Relaxed structures from a DFT study of these cases:
- methoxo(methyl)bis(methylcyclopentadienyl)hafnium adsorbed on a full inhibitor layer of pyridine (bound by pyridine → pyridine*; 2.5 per nm²) on bare Ru(0001)
- the reaction Hf(MeCp)2Me(OMe) → C14H19HfO* + H* (by C-H scission; Hf(MeCp)2Me(OMe) = methoxo(methyl)bis(methylcyclopentadienyl)hafnium) at a full inhibitor layer of pyridine (bound by pyridine → pyridine*; 2.5 per nm²) on bare Ru(0001)
- methoxo(methyl)bis(methylcyclopentadienyl)hafnium adsorbed on a full inhibitor layer of pyridine (bound by pyridine → pyridine*; 2.5 per nm²), less one molecule per cell, on bare Ru(0001)
- the reaction Hf(MeCp)2Me(OMe) → C14H19HfO* + H* (by C-H scission; Hf(MeCp)2Me(OMe) = methoxo(methyl)bis(methylcyclopentadienyl)hafnium) at a full inhibitor layer of pyridine (bound by pyridine → pyridine*; 2.5 per nm²), less one molecule per cell, on bare Ru(0001)

They can include metastable forms and reference structures, such as a clean host or a free molecule. Learned potentials proposed many of the starting structures, and made any amorphous part.

A slab (C34H40HfN4ORu100), relaxed in r2SCAN+rVV10 with the first 50 atoms held:
180
Lattice="13.485 0 0 -6.7425 11.6784 0 0 0 30" pbc="T T F"
Ru 0 1.557 6
Ru 2.697 1.557 6
Ru 5.394 1.557 6
Ru 8.091 1.557 6
Ru 10.788 1.557 6
Ru -1.349 3.893 6
Ru 1.348 3.893 6
Ru 4.045 3.893 6
Ru 6.742 3.893 6
Ru 9.439 3.893 6
Ru -2.697 6.229 6
Ru 0 6.229 6
Ru 2.697 6.229 6
Ru 5.394 6.229 6
Ru 8.091 6.229 6
Ru -4.046 8.564 6
Ru -1.349 8.564 6
Ru 1.348 8.564 6
Ru 4.045 8.564 6
Ru 6.742 8.564 6
Ru -5.394 10.9 6
Ru -2.697 10.9 6
Ru 0 10.9 6
Ru 2.697 10.9 6
Ru 5.394 10.9 6
Ru 1.348 0.779 8.126
Ru 4.045 0.779 8.126
Ru 6.742 0.779 8.126
Ru 9.439 0.779 8.126
Ru 12.136 0.779 8.126
Ru 0 3.114 8.126
Ru 2.697 3.114 8.126
Ru 5.394 3.114 8.126
Ru 8.091 3.114 8.126
Ru 10.788 3.114 8.126
Ru -1.349 5.45 8.126
Ru 1.348 5.45 8.126
Ru 4.045 5.45 8.126
Ru 6.742 5.45 8.126
Ru 9.439 5.45 8.126
Ru -2.697 7.786 8.126
Ru 0 7.786 8.126
Ru 2.697 7.786 8.126
Ru 5.394 7.786 8.126
Ru 8.091 7.786 8.126
Ru -4.046 10.121 8.126
Ru -1.349 10.121 8.126
Ru 1.348 10.121 8.126
Ru 4.045 10.121 8.126
Ru 6.742 10.121 8.126
Ru -0.002 1.546 10.239
Ru 2.704 1.551 10.23
Ru 5.387 1.556 10.241
Ru 8.096 1.568 10.24
Ru 10.796 1.563 10.241
Ru -1.359 3.884 10.238
Ru 1.347 3.896 10.249
Ru -2.716 6.23 10.238
Ru 0.009 6.221 10.224
Ru 2.691 6.214 10.241
Ru 5.391 6.233 10.235
Ru 1.349 8.573 10.248
Ru 4.056 8.56 10.236
Ru 6.736 8.561 10.247
Ru 2.685 10.89 10.238
Ru 4.038 3.89 10.26
Ru 6.753 3.878 10.255
Ru 9.442 3.883 10.251
Ru 8.077 6.227 10.262
Ru -4.048 8.569 10.255
Ru -1.361 8.561 10.254
Ru -5.384 10.886 10.259
Ru -2.697 10.904 10.262
Ru 0.002 10.883 10.25
Ru 5.403 10.888 10.262
Ru 6.787 0.717 12.333
Ru 1.367 0.773 12.267
Ru 9.461 0.804 12.267
Ru 12.179 0.766 12.275
Ru 0.005 3.048 12.326
Ru 2.699 3.126 12.275
Ru 5.378 3.17 12.342
Ru 4.017 5.442 12.273
Ru 9.389 5.436 12.275
Ru -1.392 5.461 12.31
Ru 6.714 5.464 12.278
Ru 2.646 7.725 12.314
Ru -2.707 7.758 12.334
Ru -0.004 7.788 12.263
Ru -1.301 10.079 12.286
Ru 4.07 10.167 12.345
Ru 6.76 10.174 12.289
Ru 4.06 0.808 12.376
Ru 8.063 3.109 12.381
Ru 10.803 3.084 12.378
Ru 1.325 5.403 12.366
Ru 5.369 7.778 12.366
Ru 8.082 7.758 12.389
Ru 1.393 10.072 12.365
Ru -4.054 10.162 12.41
C 5.974 0.52 14.404
N 4.713 1.129 14.395
C 4.753 2.516 14.44
C 7.255 2.675 14.443
C -1.927 3.452 14.431
C 0.581 3.645 14.416
C -1.893 4.908 14.447
N 0.598 5.037 14.365
C -0.669 5.631 14.395
C 3.579 7.435 14.394
C 9.093 7.37 14.422
N -3.043 7.746 14.422
N 4.79 8.112 14.398
C -2.78 9.085 14.445
C 2.165 9.508 14.43
C 4.668 9.504 14.429
C 7.214 1.218 14.472
C -0.597 2.849 14.463
C 5.936 3.3 14.499
C 2.296 8.05 14.464
C 8.021 8.293 14.528
C -5.137 9.703 14.491
C 3.44 10.212 14.5
C -3.773 10.103 14.568
H 3.813 2.979 14.731
H 1.523 3.2 14.725
H 8.919 6.339 14.726
H 3.654 6.379 14.658
H -0.688 6.674 14.707
H -1.742 9.331 14.671
H -0.78 11.161 14.727
H -0.494 1.831 14.822
H -2.749 5.446 14.827
H 5.567 10.021 14.751
H -5.878 10.423 14.824
H 8.077 0.684 14.858
H 5.856 4.316 14.877
H 1.481 7.446 14.851
H 7.061 7.977 14.922
H -3.484 11.081 14.931
H 3.462 11.228 14.884
H 10.789 2.972 15.037
H 8.047 3.154 15.019
H 1.34 9.931 15.007
H 1.908 1.188 15.644
H 2.805 4.815 15.782
H 12.908 0.638 16.547
C 1.65 0.811 16.627
H -1.232 3.85 16.813
H 4.175 4.286 16.795
C 3.129 4.617 16.813
H -2.238 11.58 17
C 0.343 0.537 17.103
H 0.618 5.896 17.065
H 4.351 1.643 17.174
O 2.324 3.651 17.398
H 3.083 5.567 17.358
C 4.056 0.688 17.613
C 2.571 0.541 17.665
C -0.973 3.739 17.855
C 0.311 5.974 18.11
H -0.457 6.751 18.175
C 0.454 0.077 18.437
H 11.526 1.824 18.427
Hf 1.141 2.526 18.416
H 4.486 0.621 18.613
C -0.221 4.674 18.613
C -1.367 2.68 18.711
H 1.169 6.307 18.696
C 1.82 0.095 18.783
H 6.379 11.469 19.081
H -4.507 11.504 19.742
C -0.106 4.153 19.917
C -0.812 2.922 19.98
H 3.387 2.114 20.108
C 2.418 2.595 20.274
H 2.621 3.639 20.535
H 0.433 4.611 20.732
H -0.896 2.286 20.848
H 1.97 2.127 21.157

A slab (C34H40HfN4ORu100), relaxed in r2SCAN+rVV10 with the first 50 atoms held:
180
Lattice="13.485 0 0 -6.7425 11.6784 0 0 0 30" pbc="T T F"
Ru 0 1.557 6
Ru 2.697 1.557 6
Ru 5.394 1.557 6
Ru 8.091 1.557 6
Ru 10.788 1.557 6
Ru -1.349 3.893 6
Ru 1.348 3.893 6
Ru 4.045 3.893 6
Ru 6.742 3.893 6
Ru 9.439 3.893 6
Ru -2.697 6.229 6
Ru 0 6.229 6
Ru 2.697 6.229 6
Ru 5.394 6.229 6
Ru 8.091 6.229 6
Ru -4.046 8.564 6
Ru -1.349 8.564 6
Ru 1.348 8.564 6
Ru 4.045 8.564 6
Ru 6.742 8.564 6
Ru -5.394 10.9 6
Ru -2.697 10.9 6
Ru 0 10.9 6
Ru 2.697 10.9 6
Ru 5.394 10.9 6
Ru 1.348 0.779 8.126
Ru 4.045 0.779 8.126
Ru 6.742 0.779 8.126
Ru 9.439 0.779 8.126
Ru 12.136 0.779 8.126
Ru 0 3.114 8.126
Ru 2.697 3.114 8.126
Ru 5.394 3.114 8.126
Ru 8.091 3.114 8.126
Ru 10.788 3.114 8.126
Ru -1.349 5.45 8.126
Ru 1.348 5.45 8.126
Ru 4.045 5.45 8.126
Ru 6.742 5.45 8.126
Ru 9.439 5.45 8.126
Ru -2.697 7.786 8.126
Ru 0 7.786 8.126
Ru 2.697 7.786 8.126
Ru 5.394 7.786 8.126
Ru 8.091 7.786 8.126
Ru -4.046 10.121 8.126
Ru -1.349 10.121 8.126
Ru 1.348 10.121 8.126
Ru 4.045 10.121 8.126
Ru 6.742 10.121 8.126
Ru -0.005 1.546 10.243
Ru 2.705 1.551 10.234
Ru 5.39 1.556 10.244
Ru 8.1 1.566 10.237
Ru 10.795 1.562 10.24
Ru -1.359 3.88 10.239
Ru 1.346 3.895 10.248
Ru -2.715 6.228 10.237
Ru 0.01 6.224 10.219
Ru 5.39 6.227 10.239
Ru -1.36 8.559 10.249
Ru 1.352 8.569 10.25
Ru 4.05 8.562 10.235
Ru 6.747 8.565 10.243
Ru 2.692 10.888 10.244
Ru 4.034 3.896 10.261
Ru 6.754 3.881 10.252
Ru 9.444 3.882 10.254
Ru 2.693 6.228 10.252
Ru 8.082 6.228 10.259
Ru -4.046 8.57 10.256
Ru -5.39 10.887 10.261
Ru -2.695 10.907 10.261
Ru -0.003 10.887 10.258
Ru 5.395 10.884 10.272
Ru 6.784 0.719 12.336
Ru 1.365 0.772 12.27
Ru 9.47 0.807 12.271
Ru 12.164 0.761 12.283
Ru 0.004 3.047 12.331
Ru 2.695 3.127 12.276
Ru 5.371 3.179 12.34
Ru 6.736 5.449 12.279
Ru 9.395 5.436 12.276
Ru -1.39 5.454 12.307
Ru 4.02 5.45 12.287
Ru -2.693 7.757 12.327
Ru -0.009 7.782 12.261
Ru 5.398 7.765 12.325
Ru -1.304 10.077 12.284
Ru 1.348 10.095 12.311
Ru 6.756 10.172 12.294
Ru 4.061 0.813 12.38
Ru 8.069 3.101 12.379
Ru 10.801 3.081 12.39
Ru 1.317 5.407 12.352
Ru 2.635 7.753 12.364
Ru 8.092 7.764 12.384
Ru 4.044 10.147 12.368
Ru -4.064 10.16 12.413
C 3.809 7.183 14.343
C 5.986 0.556 14.414
N 4.73 1.172 14.395
C 4.776 2.561 14.438
C 7.283 2.701 14.443
C -1.873 3.489 14.434
C 0.631 3.671 14.416
C -1.838 4.944 14.45
N 0.652 5.063 14.366
C -0.613 5.662 14.381
C 9.175 7.36 14.415
N -2.964 7.733 14.415
N 5.01 7.878 14.398
C -2.694 9.072 14.423
C 2.463 9.231 14.421
C 4.915 9.261 14.436
C 7.229 1.245 14.48
C -0.548 2.88 14.477
C 5.968 3.336 14.492
C 2.528 7.797 14.507
C 8.107 8.286 14.524
C -5.046 9.697 14.5
C 3.693 9.98 14.521
H 3.896 6.114 14.576
H -1.653 9.311 14.648
C -3.683 10.092 14.56
H 3.841 3.028 14.743
H 1.574 3.224 14.722
H 8.996 6.327 14.711
H -0.625 6.709 14.684
H 1.533 9.718 14.724
H 5.825 9.764 14.743
H -0.776 11.199 14.743
H -0.448 1.864 14.841
H -2.688 5.482 14.841
H 8.092 0.706 14.863
H 5.899 4.351 14.873
H 1.704 7.208 14.893
H 7.159 7.955 14.932
H -5.776 10.417 14.851
H 3.686 10.976 14.949
H -3.386 11.068 14.922
H 10.83 3.013 15.025
H 8.075 3.176 15.023
H 2.005 1.121 15.589
H 2.274 5.242 16.343
H 13.006 0.452 16.403
H 3.901 4.533 16.45
C 1.734 0.716 16.557
H -0.384 4.721 16.866
C 0.426 0.382 16.989
C 2.968 4.705 17.003
H 4.387 1.598 17.133
H 11.737 2.422 17.111
H -2.128 11.532 17.053
O 2.424 3.493 17.419
C 2.637 0.454 17.616
C 4.116 0.654 17.608
C -0.541 4.168 17.782
C -1.243 2.945 17.907
H 3.208 5.349 17.858
Hf 1.142 2.381 18.349
C -6.228 11.583 18.318
H 0.977 6.324 18.47
H 4.51 0.651 18.625
C -4.872 11.639 18.702
H 6.433 11.25 18.93
C -0.041 4.534 19.052
C -1.185 2.551 19.266
C 0.728 5.773 19.377
H 11.855 1.666 19.693
H -4.474 11.363 19.666
H 1.657 5.552 19.906
C -0.438 3.525 19.965
H 0.139 6.434 20.017
H 3.28 2.045 20.162
C 2.262 2.423 20.307
H 2.353 3.45 20.677
H -0.204 3.507 21.018
H 1.809 1.834 21.11

A slab (C34H40HfN4ORu100), relaxed in r2SCAN+rVV10 with the first 50 atoms held:
180
Lattice="13.485 0 0 -6.7425 11.6784 0 0 0 30" pbc="T T F"
Ru 0 1.557 6
Ru 2.697 1.557 6
Ru 5.394 1.557 6
Ru 8.091 1.557 6
Ru 10.788 1.557 6
Ru -1.349 3.893 6
Ru 1.348 3.893 6
Ru 4.045 3.893 6
Ru 6.742 3.893 6
Ru 9.439 3.893 6
Ru -2.697 6.229 6
Ru 0 6.229 6
Ru 2.697 6.229 6
Ru 5.394 6.229 6
Ru 8.091 6.229 6
Ru -4.046 8.564 6
Ru -1.349 8.564 6
Ru 1.348 8.564 6
Ru 4.045 8.564 6
Ru 6.742 8.564 6
Ru -5.394 10.9 6
Ru -2.697 10.9 6
Ru 0 10.9 6
Ru 2.697 10.9 6
Ru 5.394 10.9 6
Ru 1.348 0.779 8.126
Ru 4.045 0.779 8.126
Ru 6.742 0.779 8.126
Ru 9.439 0.779 8.126
Ru 12.136 0.779 8.126
Ru 0 3.114 8.126
Ru 2.697 3.114 8.126
Ru 5.394 3.114 8.126
Ru 8.091 3.114 8.126
Ru 10.788 3.114 8.126
Ru -1.349 5.45 8.126
Ru 1.348 5.45 8.126
Ru 4.045 5.45 8.126
Ru 6.742 5.45 8.126
Ru 9.439 5.45 8.126
Ru -2.697 7.786 8.126
Ru 0 7.786 8.126
Ru 2.697 7.786 8.126
Ru 5.394 7.786 8.126
Ru 8.091 7.786 8.126
Ru -4.046 10.121 8.126
Ru -1.349 10.121 8.126
Ru 1.348 10.121 8.126
Ru 4.045 10.121 8.126
Ru 6.742 10.121 8.126
Ru 0.002 1.539 10.247
Ru 2.697 1.54 10.249
Ru 5.396 1.559 10.248
Ru 8.103 1.565 10.224
Ru 10.793 1.557 10.239
Ru -1.352 3.888 10.208
Ru 6.75 3.889 10.237
Ru 9.437 3.891 10.25
Ru -2.713 6.234 10.238
Ru 0.009 6.225 10.228
Ru 5.384 6.224 10.241
Ru -1.365 8.558 10.235
Ru 1.356 8.566 10.244
Ru 4.042 8.557 10.234
Ru 6.743 8.566 10.237
Ru -2.703 10.912 10.247
Ru 2.695 10.892 10.243
Ru 1.343 3.899 10.259
Ru 4.027 3.894 10.27
Ru 2.692 6.223 10.261
Ru 8.087 6.235 10.251
Ru -4.043 8.568 10.267
Ru -5.393 10.893 10.258
Ru -0.003 10.885 10.252
Ru 5.401 10.894 10.276
Ru 6.805 0.709 12.318
Ru 9.472 0.783 12.27
Ru 12.119 0.764 12.306
Ru 0.002 3.079 12.304
Ru 2.693 3.123 12.28
Ru 8.076 3.1 12.34
Ru 10.787 3.109 12.317
Ru 5.375 3.18 12.34
Ru 4.012 5.446 12.303
Ru 9.394 5.442 12.272
Ru -1.375 5.483 12.286
Ru 6.749 5.45 12.271
Ru -0.02 7.804 12.253
Ru 5.395 7.769 12.316
Ru -1.32 10.082 12.257
Ru 1.348 10.084 12.293
Ru 6.739 10.138 12.297
Ru 1.407 0.808 12.432
Ru 4.124 0.806 12.364
Ru 1.317 5.418 12.373
Ru -2.692 7.776 12.391
Ru 2.615 7.75 12.393
Ru 8.091 7.774 12.386
Ru -4.034 10.135 12.401
Ru 4.034 10.132 12.372
H -0.003 0.022 13.323
N 0.151 4.938 14.233
C 3.855 7.126 14.341
C 6.196 0.585 14.415
N 4.954 1.22 14.397
C 7.448 1.264 14.438
C 5.015 2.615 14.444
C -1.003 2.747 14.409
C 7.522 2.724 14.422
C 11.177 3.35 14.435
C 0.172 3.552 14.375
C -2.304 4.787 14.415
C -1.088 5.543 14.393
C 8.957 7.344 14.436
N 5.011 7.886 14.396
C 2.389 9.079 14.431
C 4.838 9.264 14.436
C 1.973 1.163 14.497
H 2.414 2.176 14.548
C 6.216 3.373 14.465
N -3.137 7.493 14.464
C 2.538 7.657 14.533
C 8.073 8.442 14.515
C -2.617 8.745 14.47
C -4.846 9.775 14.508
C -3.432 9.932 14.512
C 3.574 9.906 14.508
H 4.007 6.057 14.556
H 2.802 0.503 14.69
H 1.437 9.515 14.737
H 5.72 9.819 14.741
H -0.578 11.225 14.742
H 8.313 0.711 14.799
H -0.869 1.732 14.756
H 4.106 3.096 14.793
H 1.086 3.189 14.805
H 6.16 4.394 14.835
H 10.302 5.312 14.758
H 8.606 6.37 14.773
H -1.084 6.561 14.758
H -1.583 8.817 14.805
H 1.749 7.02 14.919
H 7.079 8.263 14.905
H -5.458 10.59 14.873
H -2.963 10.827 14.897
H 10.377 2.834 14.956
H 8.305 3.182 15.026
H 3.497 10.892 14.951
O 1.034 1.027 15.528
H 11.95 0.035 15.921
H 3.942 0.826 16.442
H 6.757 9.418 16.944
C 12.103 0.3 16.956
H 11.615 2.469 16.989
H 1.894 3.742 17.077
H 0.136 3.809 17.181
H -4.066 10.226 17.15
C 3.427 0.642 17.376
Hf 0.939 1.11 17.495
C 11.938 1.584 17.512
H 4.225 3.277 17.522
C 1.026 3.355 17.626
H 5.19 9.091 17.665
C -3.981 11.122 17.748
C 6.125 9.641 17.807
C 5.863 11.107 17.957
C 3.31 1.567 18.434
C 3.999 2.887 18.516
H 1.104 3.738 18.65
H 6.617 9.236 18.692
C 12.322 1.52 18.873
H 4.948 2.775 19.047
H 3.405 3.63 19.048
C -4.505 11.308 19.045
C 12.711 0.195 19.149
C 2.541 0.948 19.455
H -1.16 2.346 19.568
H -5.055 10.574 19.613
H 6.307 11.5 20.104
H 2.265 1.402 20.398

A slab (C34H40HfN4ORu100), relaxed in r2SCAN+rVV10 with the first 50 atoms held:
180
Lattice="13.485 0 0 -6.7425 11.6784 0 0 0 30" pbc="T T F"
Ru 0 1.557 6
Ru 2.697 1.557 6
Ru 5.394 1.557 6
Ru 8.091 1.557 6
Ru 10.788 1.557 6
Ru -1.349 3.893 6
Ru 1.348 3.893 6
Ru 4.045 3.893 6
Ru 6.742 3.893 6
Ru 9.439 3.893 6
Ru -2.697 6.229 6
Ru 0 6.229 6
Ru 2.697 6.229 6
Ru 5.394 6.229 6
Ru 8.091 6.229 6
Ru -4.046 8.564 6
Ru -1.349 8.564 6
Ru 1.348 8.564 6
Ru 4.045 8.564 6
Ru 6.742 8.564 6
Ru -5.394 10.9 6
Ru -2.697 10.9 6
Ru 0 10.9 6
Ru 2.697 10.9 6
Ru 5.394 10.9 6
Ru 1.348 0.779 8.126
Ru 4.045 0.779 8.126
Ru 6.742 0.779 8.126
Ru 9.439 0.779 8.126
Ru 12.136 0.779 8.126
Ru 0 3.114 8.126
Ru 2.697 3.114 8.126
Ru 5.394 3.114 8.126
Ru 8.091 3.114 8.126
Ru 10.788 3.114 8.126
Ru -1.349 5.45 8.126
Ru 1.348 5.45 8.126
Ru 4.045 5.45 8.126
Ru 6.742 5.45 8.126
Ru 9.439 5.45 8.126
Ru -2.697 7.786 8.126
Ru 0 7.786 8.126
Ru 2.697 7.786 8.126
Ru 5.394 7.786 8.126
Ru 8.091 7.786 8.126
Ru -4.046 10.121 8.126
Ru -1.349 10.121 8.126
Ru 1.348 10.121 8.126
Ru 4.045 10.121 8.126
Ru 6.742 10.121 8.126
Ru 0.002 1.548 10.244
Ru 2.683 1.547 10.188
Ru 5.41 1.554 10.242
Ru 8.091 1.554 10.249
Ru 10.782 1.569 10.221
Ru -1.353 3.882 10.235
Ru 1.35 3.899 10.247
Ru 6.749 3.887 10.246
Ru -2.714 6.231 10.241
Ru 0.013 6.227 10.219
Ru -4.048 8.566 10.247
Ru -1.354 8.568 10.246
Ru 1.35 8.575 10.248
Ru 4.047 8.567 10.241
Ru -2.694 10.884 10.246
Ru 4.052 3.905 10.255
Ru 9.449 3.888 10.254
Ru 2.695 6.223 10.26
Ru 5.394 6.229 10.257
Ru 8.069 6.224 10.262
Ru 6.742 8.563 10.25
Ru -5.398 10.893 10.258
Ru 0.001 10.897 10.254
Ru 2.699 10.887 10.257
Ru 5.397 10.889 10.278
Ru 6.756 0.73 12.31
Ru 4.04 0.764 12.257
Ru 9.486 0.792 12.271
Ru 12.132 0.786 12.289
Ru 0.005 3.092 12.329
Ru 2.712 3.095 12.266
Ru 5.383 3.086 12.303
Ru 4.005 5.441 12.288
Ru 9.429 5.443 12.261
Ru -1.389 5.471 12.297
Ru -2.693 7.778 12.313
Ru 0 7.786 12.261
Ru 5.376 7.777 12.341
Ru -1.293 10.116 12.295
Ru 1.331 10.15 12.33
Ru 6.748 10.153 12.31
Ru 1.412 0.814 12.38
Ru 8.161 3.098 12.429
Ru 10.843 3.104 12.366
Ru 1.31 5.431 12.35
Ru 6.725 5.425 12.358
Ru 2.653 7.752 12.352
Ru 8.095 7.769 12.378
Ru -4.054 10.139 12.392
Ru 4.038 10.152 12.372
H 0.006 0.102 13.362
H 3.747 1.055 14.039
C 2.636 1.487 14.008
H 2.973 2.625 14.029
C 6.707 2.212 14.278
H 6.555 1.13 14.447
N 5.552 2.971 14.39
C -1.915 3.59 14.429
C 5.718 4.338 14.443
C -1.865 5.049 14.435
N 0.619 5.188 14.385
C -0.643 5.775 14.368
C 3.649 7.283 14.388
C 9.199 7.408 14.405
N -2.939 7.788 14.406
N 4.92 7.863 14.434
C -2.683 9.127 14.386
C 2.495 9.45 14.417
C 8.011 2.731 14.545
C -0.583 3.003 14.491
C 0.577 3.805 14.467
C 8.163 4.143 14.497
C 6.98 4.995 14.504
C 2.432 8.017 14.496
C 8.109 8.31 14.515
C 4.936 9.242 14.465
C -5.056 9.717 14.489
C -3.697 10.115 14.527
C 3.785 10.072 14.538
H -0.676 6.83 14.644
H -1.646 9.41 14.598
H 3.601 6.236 14.677
H 9.042 6.392 14.731
H 5.888 9.676 14.743
H 1.612 10.027 14.704
H -0.466 1.985 14.841
H 1.501 3.371 14.798
H 4.831 4.874 14.756
H -2.704 5.61 14.813
H -5.778 10.448 14.832
H 8.783 2.079 14.938
H 9.097 4.54 14.869
H 1.551 7.513 14.876
H 7.168 7.973 14.934
H -3.432 11.077 14.919
H 3.873 11.078 14.931
H 7.006 5.956 15.003
H 10.809 3.119 15.054
O 2.168 1.277 15.28
H 4.975 0.436 15.605
H 13.196 0.161 16.279
H 3.4 3.856 16.442
C 4.751 0.539 16.656
H -0.379 2.728 17.049
H 1.757 4.125 17.035
H 5.392 2.619 17.079
C 0.074 0.557 17.219
Hf 2.464 1.372 17.247
C 2.696 3.609 17.25
H 7.832 9.604 17.226
H -2.899 10.244 17.184
C 4.975 1.69 17.436
C -2.602 11.239 17.482
C 0.024 1.907 17.621
H 3.103 4.047 18.165
C 7.68 10.001 18.232
C -5.998 11.484 18.219
H 6.8 9.504 18.649
C 4.031 0.112 18.781
C 4.53 1.434 18.76
H -4.948 9.712 18.842
C 0.648 2.007 18.887
C 1.075 0.716 19.261
H 0.783 2.915 19.454
H 4.722 3.393 19.609
H -3.106 11.283 19.648
C 4.646 2.355 19.929
H 1.569 0.457 20.185
H 5.543 2.122 20.511
H 3.79 2.268 20.601

A slab (C20H20N4Ru100), relaxed in r2SCAN+rVV10 with the first 50 atoms held:
144
Lattice="13.485 0 0 -6.7425 11.6784 0 0 0 22.5" pbc="T T F"
Ru 0 1.557 6
Ru 2.697 1.557 6
Ru 5.394 1.557 6
Ru 8.091 1.557 6
Ru 10.788 1.557 6
Ru -1.349 3.893 6
Ru 1.348 3.893 6
Ru 4.045 3.893 6
Ru 6.742 3.893 6
Ru 9.439 3.893 6
Ru -2.697 6.229 6
Ru 0 6.229 6
Ru 2.697 6.229 6
Ru 5.394 6.229 6
Ru 8.091 6.229 6
Ru -4.046 8.564 6
Ru -1.349 8.564 6
Ru 1.348 8.564 6
Ru 4.045 8.564 6
Ru 6.742 8.564 6
Ru -5.394 10.9 6
Ru -2.697 10.9 6
Ru 0 10.9 6
Ru 2.697 10.9 6
Ru 5.394 10.9 6
Ru 1.348 0.779 8.126
Ru 4.045 0.779 8.126
Ru 6.742 0.779 8.126
Ru 9.439 0.779 8.126
Ru 12.136 0.779 8.126
Ru 0 3.114 8.126
Ru 2.697 3.114 8.126
Ru 5.394 3.114 8.126
Ru 8.091 3.114 8.126
Ru 10.788 3.114 8.126
Ru -1.349 5.45 8.126
Ru 1.348 5.45 8.126
Ru 4.045 5.45 8.126
Ru 6.742 5.45 8.126
Ru 9.439 5.45 8.126
Ru -2.697 7.786 8.126
Ru 0 7.786 8.126
Ru 2.697 7.786 8.126
Ru 5.394 7.786 8.126
Ru 8.091 7.786 8.126
Ru -4.046 10.121 8.126
Ru -1.349 10.121 8.126
Ru 1.348 10.121 8.126
Ru 4.045 10.121 8.126
Ru 6.742 10.121 8.126
Ru -0.004 1.547 10.233
Ru 2.697 1.552 10.222
Ru 8.091 1.555 10.248
Ru 10.785 1.568 10.225
Ru -1.352 3.878 10.242
Ru 1.355 3.892 10.236
Ru -2.712 6.228 10.246
Ru 0.012 6.228 10.218
Ru -1.355 8.566 10.245
Ru 1.346 8.577 10.248
Ru 4.051 8.565 10.241
Ru 6.744 8.559 10.246
Ru -2.694 10.897 10.246
Ru 5.399 1.558 10.252
Ru 4.048 3.898 10.261
Ru 6.743 3.884 10.252
Ru 9.454 3.887 10.258
Ru 2.697 6.223 10.259
Ru 5.395 6.226 10.253
Ru 8.074 6.225 10.263
Ru -4.047 8.571 10.25
Ru -5.393 10.883 10.252
Ru 0.003 10.901 10.256
Ru 2.696 10.888 10.257
Ru 5.394 10.884 10.273
Ru 6.739 0.739 12.314
Ru 1.35 0.779 12.261
Ru 4.011 0.797 12.272
Ru 9.471 0.791 12.273
Ru 12.152 0.778 12.27
Ru 0.029 3.05 12.331
Ru 2.703 3.08 12.278
Ru 5.362 3.081 12.333
Ru 1.326 5.417 12.336
Ru 4.005 5.43 12.287
Ru 9.434 5.439 12.268
Ru -1.378 5.467 12.308
Ru -2.686 7.782 12.304
Ru 0.003 7.789 12.264
Ru 2.657 7.755 12.345
Ru 5.384 7.773 12.34
Ru -1.302 10.125 12.302
Ru 1.335 10.154 12.333
Ru 6.759 10.169 12.287
Ru 8.165 3.103 12.42
Ru 10.855 3.098 12.389
Ru 6.733 5.434 12.356
Ru 8.109 7.787 12.389
Ru -4.064 10.192 12.426
Ru 4.046 10.161 12.37
C 6.695 2.235 14.321
N 5.551 3.004 14.418
C -1.793 3.564 14.441
C 0.721 3.718 14.416
N 0.764 5.11 14.373
C -0.491 5.72 14.375
C 3.672 7.322 14.384
C -4.219 7.546 14.432
N 4.941 7.904 14.417
N -2.883 7.952 14.39
C -2.66 9.308 14.353
C 4.953 9.288 14.436
C 2.509 9.487 14.412
H 6.529 1.161 14.51
C 8.01 2.759 14.541
C -0.468 2.942 14.491
C 8.167 4.173 14.477
C 5.721 4.37 14.451
C -1.729 5.026 14.453
C 6.986 5.027 14.496
C 2.453 8.051 14.488
C 8.167 8.439 14.518
H -1.613 9.604 14.523
C -5.029 9.864 14.491
C 3.798 10.111 14.533
C -3.672 10.292 14.56
H 1.667 3.252 14.69
H 3.628 6.276 14.672
H -0.497 6.775 14.655
H 5.903 9.726 14.714
H 1.627 10.058 14.715
H 9.107 4.576 14.835
H 4.839 4.91 14.767
H 9.13 6.531 14.778
H -5.783 10.565 14.832
H -0.383 1.929 14.872
H 8.787 2.115 14.937
H -2.555 5.596 14.855
H 1.579 7.55 14.886
H 3.887 11.113 14.937
H -3.399 11.275 14.923
H 7.023 5.993 14.986
H 7.241 8.09 14.963
H 10.931 3.105 15.075
